Relaxed structures from a DFT study of P on O's site in SiO2 (P3221)

They can include metastable forms and reference structures, such as a clean host or a free molecule. Learned potentials proposed many of the starting structures, and made any amorphous part.

A periodic cell (O95PSi48, charge +1, net moment 2 μB), relaxed in r2SCAN:
144
Lattice="-12.2978 4.2601 0 -2.4596 -12.7802 0 7.3787 4.2601 10.8319" pbc="T T T"
Si -8.518 -6.263 0.002
Si -3.611 -6.281 0
Si -11.012 -1.999 0.015
Si -6.049 -1.992 0.009
Si -13.508 -6.274 0.106
O -7.006 2.577 0.543
O -4.565 -10.261 0.638
O -11.986 -6.07 0.601
O -2.142 -6.058 0.62
O -9.539 -1.763 0.619
O -11.962 2.468 0.641
O -7.069 -6.013 0.658
O -4.599 -1.757 0.676
O -9.53 -6.798 1.139
O -9.439 1.839 1.139
O -4.58 1.813 1.148
O -4.607 -6.762 1.179
O -11.993 -2.544 1.182
O -7.069 -2.484 1.159
O -2.129 -2.501 1.164
O -2.126 -10.853 1.39
Si -6.061 2.047 1.748
Si -10.988 -6.547 1.784
Si -6.065 -6.52 1.822
Si -1.161 -6.539 1.804
Si -8.535 -2.254 1.785
Si -3.582 -2.274 1.818
Si -10.909 1.976 1.765
Si -3.646 -10.7 1.889
O -11.298 0.498 2.308
O -6.634 0.661 2.348
O -11.518 -7.924 2.437
O -9.044 -3.642 2.428
O -6.583 -7.903 2.464
O -1.727 -7.871 2.51
O -4.093 -3.662 2.466
O -1.7 0.67 2.48
O -10.919 -5.413 2.933
O -1.058 -5.357 2.909
O -8.487 -1.12 2.937
O -6.019 3.133 2.943
O -3.685 -9.577 3.048
O -5.993 -5.401 2.989
O -3.496 -1.178 3.013
O 1.409 -1.209 2.985
Si -0.006 -4.276 3.453
Si -7.553 0.05 3.529
Si -7.535 -8.524 3.615
Si -9.99 -4.264 3.579
Si -5.067 -4.244 3.615
Si -2.613 0.013 3.631
Si -9.971 4.234 3.615
Si -2.663 -8.495 3.674
O -0.809 -2.939 3.919
O -10.936 -3.108 4.199
O -5.993 -3.066 4.212
O -8.48 1.185 4.198
O -8.464 -7.371 4.252
O -3.567 1.097 4.325
O 1.366 1.1 4.258
O -3.556 -7.341 4.361
O 0.776 -4.859 4.737
O -6.607 -0.553 4.694
O -1.718 -9.176 4.791
O -9.067 -4.869 4.761
O -4.168 -4.829 4.834
O -1.601 -0.581 4.783
O -4.161 3.614 4.784
O -9.027 3.656 4.797
Si -0.81 -1.918 5.145
Si -6.136 -1.937 5.35
Si 1.283 -6.262 5.369
Si -8.546 -6.25 5.412
Si 1.289 2.224 5.42
Si -8.469 2.268 5.397
Si -3.668 -6.214 5.499
Si -3.619 2.256 5.457
O 0.55 -1.676 5.941
O -9.581 -1.752 6.048
O -6.994 2.473 6.006
O -7.093 -6.01 6.077
O -4.697 -1.639 6.064
O -2.147 2.507 6.066
O 2.742 2.493 6.064
O -2.211 -5.915 6.152
O 0.256 -6.763 6.508
O -7.123 -2.452 6.513
P -2.073 -3.056 6.594
O 2.894 -2.52 6.618
O 0.293 1.698 6.583
O -7.086 6.03 6.574
O -4.653 -6.685 6.686
O -4.579 1.755 6.657
Si -1.154 -6.521 7.232
Si -8.57 -2.259 7.198
Si 1.427 -2.243 7.205
Si -6.069 1.971 7.236
Si -1.158 1.972 7.227
Si 3.758 2.007 7.223
Si -6.154 -6.558 7.271
Si -3.975 -2.229 7.364
O -1.68 -7.91 7.839
O -9.046 -3.661 7.835
O 0.773 -3.607 7.78
O -1.721 0.585 7.849
O -4.193 4.791 7.82
O -4.677 -3.539 7.914
O -6.608 0.578 7.852
O 3.26 0.617 7.868
O -1.021 -5.401 8.396
O 3.797 -5.418 8.376
O 1.405 -1.147 8.381
O -6.07 3.074 8.418
O -1.061 3.077 8.403
O 3.828 3.125 8.391
O -6.193 -5.536 8.532
O -3.626 -1.133 8.461
Si 2.33 -8.525 9.022
Si -0.077 -4.242 9.015
Si -7.546 -0.031 9.022
Si 2.335 0.005 9.038
Si -5.115 4.222 9.027
Si -0.132 4.24 9.022
Si -2.632 0.014 9.053
Si -5.332 -4.336 9.161
O -1.032 -3.101 9.642
O -1.059 5.4 9.646
O 1.413 -7.358 9.659
O 3.82 -3.148 9.673
O 1.395 1.141 9.683
O -3.57 1.153 9.673
O -6.019 5.397 9.656
O -6.256 -3.291 9.95
O -4.131 -4.869 10.096
O 0.884 -4.837 10.155
O -6.604 -0.682 10.165
O -1.687 -0.629 10.188
O 3.259 -0.63 10.197
O -4.177 3.634 10.205
O 5.725 3.639 10.188
O 0.827 3.651 10.179
Si 1.358 -6.236 10.818
Si 6.247 2.252 10.824
Si -1.095 6.56 10.768

A periodic cell (O95PSi48, net moment 1 μB), relaxed in r2SCAN:
144
Lattice="-12.2978 4.2601 0 -2.4596 -12.7802 0 7.3787 4.2601 10.8319" pbc="T T T"
Si -8.507 -6.282 0.004
Si -3.602 -6.278 0.002
Si -11.008 -2.008 0.021
Si -6.05 -2.011 0.037
Si -13.488 -6.277 0.092
O -4.558 -10.29 0.639
O -11.972 -6.06 0.6
O -2.14 -6.039 0.633
O -9.534 -1.768 0.625
O -11.972 2.471 0.633
O -7.023 2.583 0.563
O -7.065 -5.996 0.671
O -4.603 -1.772 0.702
O -9.465 1.83 1.092
O -9.517 -6.779 1.164
O -4.602 -6.761 1.177
O -11.994 -2.521 1.198
O -7.068 -2.513 1.185
O -2.133 -2.494 1.166
O -4.589 1.799 1.151
O -2.107 -10.862 1.376
Si -10.982 -6.533 1.79
Si -6.056 -6.511 1.827
Si -1.159 -6.508 1.825
Si -8.536 -2.26 1.795
Si -3.573 -2.269 1.846
Si -10.919 1.984 1.759
Si -6.066 2.046 1.754
Si -3.627 -10.724 1.881
O -11.332 0.532 2.345
O -11.507 -7.908 2.445
O -9.045 -3.648 2.435
O -6.644 0.666 2.361
O -6.581 -7.895 2.465
O -1.725 -7.849 2.52
O -4.069 -3.661 2.496
O -1.68 0.651 2.473
O -10.933 -5.398 2.94
O -1.068 -5.327 2.927
O -8.494 -1.118 2.937
O -6.011 3.136 2.946
O -3.664 -9.594 3.033
O -5.967 -5.401 3
O -3.491 -1.16 3.021
O 1.424 -1.184 2.955
Si -0.05 -4.219 3.504
Si -7.56 0.046 3.541
Si -7.532 -8.515 3.615
Si -10 -4.254 3.587
Si -5.036 -4.255 3.647
Si -2.587 0.017 3.649
Si -9.974 4.245 3.612
Si -2.667 -8.496 3.667
O -0.859 -2.908 3.983
O -8.468 -7.363 4.246
O -10.93 -3.085 4.192
O -5.976 -3.087 4.24
O -8.488 1.183 4.208
O -3.6 -7.368 4.338
O -3.55 1.136 4.292
O 1.366 1.115 4.252
O -6.614 -0.568 4.692
O -1.72 -9.167 4.79
O -9.085 -4.868 4.772
O -4.131 -4.863 4.848
O 0.76 -4.847 4.755
O -1.598 -0.541 4.805
O -4.162 3.634 4.792
O -9.031 3.663 4.791
Si -0.963 -1.944 5.291
Si -8.554 -6.25 5.413
Si 1.287 -6.244 5.372
Si -6.107 -1.937 5.366
Si 1.28 2.23 5.42
Si -8.492 2.272 5.404
Si -3.616 2.265 5.447
Si -3.651 -6.26 5.507
O -9.567 -1.732 6.036
O 0.494 -1.693 5.971
O -4.676 -1.61 6.038
O -7.012 2.478 6.009
O -7.104 -6.009 6.078
O -2.154 2.523 6.08
O 2.736 2.493 6.062
O -2.187 -6.094 6.155
O 0.3 -6.798 6.518
O -7.12 -2.45 6.513
O 2.869 -2.5 6.621
O 0.287 1.71 6.585
O -4.589 1.759 6.635
O -7.096 6.018 6.57
O -4.664 -6.714 6.677
P -1.983 -3.183 6.754
Si 1.387 -2.252 7.209
Si -8.565 -2.249 7.19
Si -6.074 1.97 7.226
Si -1.165 1.975 7.236
Si 3.749 2.002 7.221
Si -1.112 -6.59 7.257
Si -6.154 -6.55 7.269
Si -3.851 -2.231 7.281
O -9.059 -3.649 7.824
O 0.843 -3.638 7.839
O -6.612 0.581 7.843
O -4.204 4.805 7.828
O -1.6 -7.997 7.872
O -4.693 -3.481 7.864
O -1.726 0.595 7.859
O 3.245 0.616 7.869
O 3.802 -5.418 8.379
O 1.39 -1.15 8.392
O -3.655 -1.118 8.436
O -6.064 3.069 8.414
O -1.059 3.074 8.418
O 3.829 3.121 8.385
O -6.172 -5.514 8.513
O -0.941 -5.526 8.462
Si 2.328 -8.524 9.013
Si -0.066 -4.284 9.02
Si -7.537 -0.033 9.021
Si -2.646 -0.015 9.04
Si 2.324 -0.005 9.039
Si -5.115 4.217 9.03
Si -0.109 4.221 9.038
Si -5.294 -4.297 9.105
O -1.023 5.412 9.622
O 1.409 -7.375 9.67
O -1.013 -3.165 9.699
O 3.841 -3.147 9.681
O -3.562 1.131 9.698
O 1.398 1.137 9.697
O -6.028 5.38 9.668
O -6.23 -3.294 9.944
O -4.106 -4.858 10.052
O 0.908 -4.845 10.182
O -6.594 -0.681 10.163
O -1.681 -0.665 10.161
O 3.263 -0.632 10.193
O -4.167 3.623 10.198
O 0.803 3.633 10.233
O 5.729 3.631 10.168
Si -1.097 6.571 10.745
Si 1.36 -6.249 10.827
Si 6.241 2.25 10.823

A periodic cell (O95PSi48, charge -1), relaxed in r2SCAN:
144
Lattice="-12.2978 4.2601 0 -2.4596 -12.7802 0 7.3787 4.2601 10.8319" pbc="T T T"
Si -8.512 -6.285 0.015
Si -3.607 -6.273 0
Si -11.01 -2.016 0.028
Si -6.054 -2.014 0.037
Si -13.48 -6.276 0.095
O -4.563 -10.326 0.637
O -11.97 -6.054 0.618
O -2.153 -6.015 0.644
O -9.543 -1.762 0.647
O -11.977 2.458 0.635
O -7.035 2.578 0.571
O -7.07 -5.949 0.671
O -4.612 -1.771 0.71
O -2.146 -2.498 1.146
O -9.473 1.801 1.059
O -4.598 1.798 1.141
O -9.507 -6.736 1.211
O -4.613 -6.747 1.172
O -12.01 -2.513 1.202
O -7.075 -2.524 1.178
O -2.105 -10.858 1.377
Si -10.982 -6.516 1.812
Si -6.068 -6.487 1.818
Si -1.17 -6.485 1.838
Si -8.536 -2.263 1.803
Si -10.915 1.964 1.752
Si -6.069 2.046 1.753
Si -3.628 -10.743 1.881
Si -3.574 -2.268 1.85
O -11.324 0.516 2.342
O -6.591 -7.878 2.448
O -9.046 -3.652 2.44
O -6.644 0.671 2.376
O -11.495 -7.895 2.465
O -1.744 -7.828 2.527
O -4.072 -3.663 2.49
O -1.654 0.633 2.493
O -1.07 -5.309 2.938
O 1.456 -1.191 2.929
O -8.477 -1.126 2.947
O -6.007 3.142 2.94
O -3.673 -9.597 3.017
O -10.955 -5.379 2.964
O -5.984 -5.384 2.993
O -3.482 -1.156 3.015
Si -0.059 -4.186 3.517
Si -7.525 -8.511 3.604
Si -5.034 -4.254 3.65
Si -10 -4.246 3.599
Si -7.549 0.041 3.56
Si -9.968 4.233 3.616
Si -2.682 -8.5 3.664
Si -2.56 -0.007 3.676
O -0.831 -2.857 3.957
O -8.456 -7.362 4.247
O -10.914 -3.066 4.2
O -5.966 -3.083 4.245
O -8.489 1.168 4.23
O -3.631 -7.398 4.348
O -3.53 1.136 4.282
O 1.364 1.095 4.257
O -6.598 -0.57 4.703
O -1.725 -9.187 4.77
O -9.083 -4.869 4.776
O -4.144 -4.902 4.825
O 0.764 -4.834 4.756
O -1.599 -0.558 4.84
O -4.149 3.632 4.772
O -9.016 3.655 4.789
Si -8.547 -6.251 5.414
Si 1.297 -6.22 5.377
Si -0.994 -1.991 5.36
Si -6.069 -1.935 5.383
Si 1.273 2.217 5.415
Si -8.492 2.266 5.42
Si -3.603 2.264 5.433
Si -3.643 -6.27 5.506
O 0.555 -1.731 5.89
O -9.552 -1.712 6.035
O -4.649 -1.604 6.037
O -7 2.476 6.001
O -2.167 -6.177 6.125
O -7.103 -6.008 6.088
O -2.147 2.536 6.073
O 2.732 2.488 6.053
O 0.328 -6.794 6.526
O -7.111 -2.451 6.509
O 0.284 1.709 6.588
O -4.579 1.768 6.623
O -7.098 6.008 6.559
O -4.654 -6.707 6.689
O 2.891 -2.48 6.657
P -1.931 -3.166 6.828
Si 1.369 -2.253 7.184
Si -8.55 -2.243 7.185
Si -6.062 1.968 7.218
Si -1.171 1.974 7.238
Si 3.746 1.995 7.209
Si -1.097 -6.6 7.251
Si -6.141 -6.537 7.278
Si -3.761 -2.248 7.257
O -9.061 -3.642 7.814
O -6.606 0.587 7.844
O -4.191 4.815 7.834
O -1.558 -8.018 7.878
O 0.902 -3.644 7.867
O -4.693 -3.454 7.863
O -1.75 0.616 7.867
O 3.241 0.613 7.859
O 3.822 -5.423 8.384
O -3.746 -1.079 8.416
O 1.357 -1.13 8.361
O -6.05 3.07 8.404
O -1.052 3.086 8.409
O 3.839 3.112 8.371
O -0.935 -5.551 8.466
O -6.164 -5.5 8.518
Si 2.334 -8.531 9.002
Si -0.079 -4.277 8.995
Si -7.523 -0.033 9.024
Si -2.681 -0.044 9.016
Si 2.305 -0.011 9.019
Si -5.103 4.215 9.028
Si -0.093 4.223 9.028
Si -5.276 -4.272 9.091
O -1.002 5.427 9.595
O 1.402 -7.408 9.675
O 3.857 -3.151 9.693
O -3.556 1.121 9.719
O 1.401 1.146 9.689
O -6.026 5.37 9.664
O -0.999 -3.239 9.813
O -6.223 -3.296 9.957
O -4.104 -4.851 10.054
O 0.925 -4.872 10.14
O -1.705 -0.702 10.129
O 5.744 3.622 10.149
O -6.584 -0.677 10.171
O 3.248 -0.641 10.169
O -4.161 3.617 10.196
O 0.793 3.632 10.244
Si -1.098 6.573 10.73
Si 1.354 -6.259 10.811
Si 6.242 2.243 10.817
